Relaxed structures: I41/a CaMoO4(001) on P21/m HfS3(001)

2 cells of CaMoO4(001) on 3 of HfS3(001), with [100] along [100]; the film is strained by +3.4% and −2.2% in the plane and −0.1% along its normal. The learned potential PET-MAD placed the film on the substrate, for up to three pairs of terminations. DFT then relaxed up to 6 Å on each side of the interface, with the rest of the substrate held and the rest of the film rigid, and the same atoms of each slab alone.

The interface (14 Ca, 18 Hf, 14 Mo, 56 O and 54 S atoms), relaxed in r2SCAN+rVV10:
156
Lattice="0 5.0957 0 -10.7726 0 0 0 0 60.48" pbc="T T F"
S -9.88 1.917 7.647
S -6.289 1.917 7.647
S -2.698 1.917 7.647
S -9.873 4.937 7.638
S -6.282 4.937 7.638
S -2.692 4.937 7.638
Hf -8.081 0.877 9.197
Hf -4.49 0.877 9.197
Hf -0.899 0.877 9.197
S -8.081 3.425 10.097
S -4.49 3.425 10.097
S -0.899 3.425 10.097
S -9.876 0.874 11.045
S -6.285 0.874 11.045
S -2.694 0.874 11.045
Hf -9.875 3.424 11.942
Hf -6.284 3.424 11.942
Hf -2.693 3.424 11.942
S -8.079 2.38 13.487
S -4.489 2.38 13.487
S -0.898 2.38 13.487
S -8.079 4.452 13.503
S -4.489 4.452 13.503
S -0.898 4.452 13.503
S -9.875 1.025 16.545
S -6.284 1.025 16.545
S -2.693 1.025 16.545
S -9.875 3.098 16.561
S -6.284 3.098 16.561
S -2.693 3.098 16.561
Hf -8.079 2.054 18.106
Hf -4.489 2.054 18.106
Hf -0.898 2.054 18.106
S -8.079 4.603 19.007
S -4.489 4.603 19.007
S -0.898 4.603 19.007
S -9.875 2.053 19.959
S -6.284 2.053 19.959
S -2.693 2.053 19.959
Hf -9.875 4.602 20.861
Hf -6.284 4.602 20.861
Hf -2.693 4.602 20.861
S -8.079 0.535 22.421
S -4.489 0.535 22.421
S -0.898 0.535 22.421
S -8.079 3.558 22.406
S -4.489 3.558 22.406
S -0.898 3.558 22.406
S -9.875 2.203 25.464
S -6.284 2.203 25.464
S -2.693 2.203 25.464
S -9.875 4.276 25.479
S -6.284 4.276 25.479
S -2.693 4.276 25.479
Hf -8.079 3.232 27.024
Hf -4.489 3.232 27.024
Hf -0.898 3.232 27.024
S -8.065 0.683 27.927
S -4.495 0.69 27.94
S -0.904 0.686 27.911
S -9.874 3.225 28.869
S -6.283 3.229 28.888
S -2.694 3.23 28.879
Hf -9.878 0.675 29.759
Hf -6.288 0.684 29.8
Hf -2.683 0.688 29.779
S -0.877 1.686 31.35
S -8.091 4.713 31.304
S -4.479 4.691 31.288
S -0.898 4.703 31.258
S -8.102 1.699 31.353
S -4.474 1.672 31.441
O -6.053 0.344 34.045
O -2.357 3.187 34.039
O -0.57 0.323 34.12
O -7.781 3.162 34.102
Ca -4.198 1.757 35.001
Ca -9.569 1.747 35.062
Mo -6.89 4.303 35.073
Mo -1.493 4.289 35.082
O -2.817 0.119 35.913
O -5.553 3.4 35.907
O -8.197 0.114 35.955
O -0.198 3.36 35.958
O -5.618 0.883 36.797
O -0.233 0.863 36.826
O -8.142 2.623 36.822
O -2.761 2.628 36.792
Mo -6.88 1.743 37.732
Mo -1.499 1.755 37.721
Ca -9.577 4.293 37.77
Ca -4.189 4.299 37.751
O -7.686 0.528 38.737
O -2.311 0.539 38.72
O -6.068 2.964 38.725
O -0.694 2.965 38.733
O -10.382 0.501 39.61
O -4.996 0.501 39.61
O -8.77 2.998 39.612
O -3.383 2.998 39.612
Mo -9.577 1.749 40.589
Mo -4.191 1.749 40.589
Ca -6.884 4.295 40.589
Ca -1.498 4.295 40.589
O -8.299 0.976 41.555
O -2.913 0.976 41.555
O -5.471 2.513 41.558
O -0.085 2.513 41.558
O -8.299 3.524 42.44
O -2.913 3.524 42.44
O -5.468 5.062 42.439
O -0.082 5.062 42.439
Ca -6.883 1.747 43.408
Ca -1.497 1.747 43.408
Mo -9.576 4.296 43.408
Mo -4.19 4.296 43.408
O -8.769 0.447 44.387
O -3.383 0.447 44.387
O -10.382 3.048 44.386
O -4.995 3.048 44.386
O -6.077 0.45 45.257
O -0.69 0.45 45.257
O -7.689 3.049 45.256
O -2.303 3.049 45.256
Ca -9.577 1.747 46.234
Ca -4.191 1.747 46.234
Mo -6.884 4.297 46.234
Mo -1.498 4.297 46.234
O -5.606 3.523 47.2
O -0.22 3.523 47.2
O -8.165 5.061 47.203
O -2.778 5.061 47.203
O -5.602 0.959 48.1
O -0.216 0.959 48.1
O -8.168 2.53 48.101
O -2.781 2.53 48.101
Mo -6.883 1.747 49.046
Mo -1.497 1.747 49.046
Ca -9.578 4.294 49.092
Ca -4.191 4.294 49.092
O -7.717 0.505 50.01
O -2.331 0.505 50.01
O -6.049 2.99 50.007
O -0.663 2.99 50.007
O -10.468 0.475 50.96
O -5.081 0.475 50.96
O -8.686 3.022 50.963
O -3.3 3.022 50.963
Ca -6.886 4.294 51.794
Ca -1.5 4.294 51.794
Mo -9.579 1.748 51.877
Mo -4.192 1.748 51.877
O -8.397 0.881 52.836
O -3.01 0.881 52.836
O -10.762 2.615 52.835
O -5.376 2.615 52.835

The strained slab of I41/a CaMoO4(001) alone (14 Ca, 14 Mo and 56 O atoms), relaxed in r2SCAN+rVV10:
84
Lattice="0 5.0957 0 -10.7726 0 0 0 0 32" pbc="T T F"
O -5.996 0.325 6.61
O -0.61 0.325 6.61
O -7.771 3.161 6.611
O -2.385 3.161 6.611
Ca -9.575 1.743 7.623
Ca -4.189 1.743 7.623
Mo -6.883 4.291 7.603
Mo -1.496 4.291 7.603
O -8.187 0.103 8.483
O -2.801 0.103 8.483
O -5.576 3.384 8.481
O -0.19 3.384 8.481
O -5.609 0.877 9.378
O -0.222 0.877 9.378
O -8.153 2.61 9.379
O -2.767 2.61 9.379
Mo -6.88 1.744 10.293
Mo -1.494 1.744 10.293
Ca -9.574 4.292 10.327
Ca -4.188 4.292 10.327
O -7.685 0.525 11.293
O -2.299 0.525 11.293
O -6.074 2.963 11.293
O -0.688 2.963 11.293
O -10.378 0.497 12.182
O -4.992 0.497 12.182
O -8.766 2.993 12.184
O -3.38 2.993 12.184
Mo -9.573 1.744 13.161
Mo -4.187 1.744 13.161
Ca -6.881 4.291 13.16
Ca -1.494 4.291 13.16
O -8.296 0.971 14.126
O -2.909 0.971 14.126
O -5.468 2.509 14.13
O -0.081 2.509 14.13
O -8.295 3.519 15.012
O -2.909 3.519 15.012
O -5.465 5.058 15.01
O -0.079 5.058 15.01
Ca -6.879 1.743 15.98
Ca -1.493 1.743 15.98
Mo -9.572 4.291 15.979
Mo -4.186 4.291 15.979
O -8.766 0.443 16.959
O -3.379 0.443 16.959
O -10.378 3.043 16.958
O -4.992 3.043 16.958
O -6.073 0.445 17.829
O -0.687 0.445 17.829
O -7.685 3.045 17.827
O -2.299 3.045 17.827
Ca -9.574 1.743 18.805
Ca -4.187 1.743 18.805
Mo -6.88 4.292 18.806
Mo -1.494 4.292 18.806
O -5.602 3.519 19.772
O -0.216 3.519 19.772
O -8.161 5.057 19.775
O -2.775 5.057 19.775
O -5.598 0.955 20.672
O -0.212 0.955 20.672
O -8.164 2.526 20.672
O -2.778 2.526 20.672
Mo -6.88 1.742 21.618
Mo -1.493 1.742 21.618
Ca -9.574 4.29 21.664
Ca -4.188 4.29 21.664
O -7.713 0.501 22.581
O -2.327 0.501 22.581
O -6.046 2.985 22.579
O -0.659 2.985 22.579
O -10.464 0.47 23.531
O -5.078 0.47 23.531
O -8.683 3.017 23.534
O -3.296 3.017 23.534
Mo -9.575 1.743 24.449
Mo -4.189 1.743 24.449
Ca -6.882 4.29 24.366
Ca -1.496 4.29 24.366
O -8.393 0.876 25.408
O -3.007 0.876 25.408
O -10.758 2.61 25.406
O -5.372 2.61 25.406
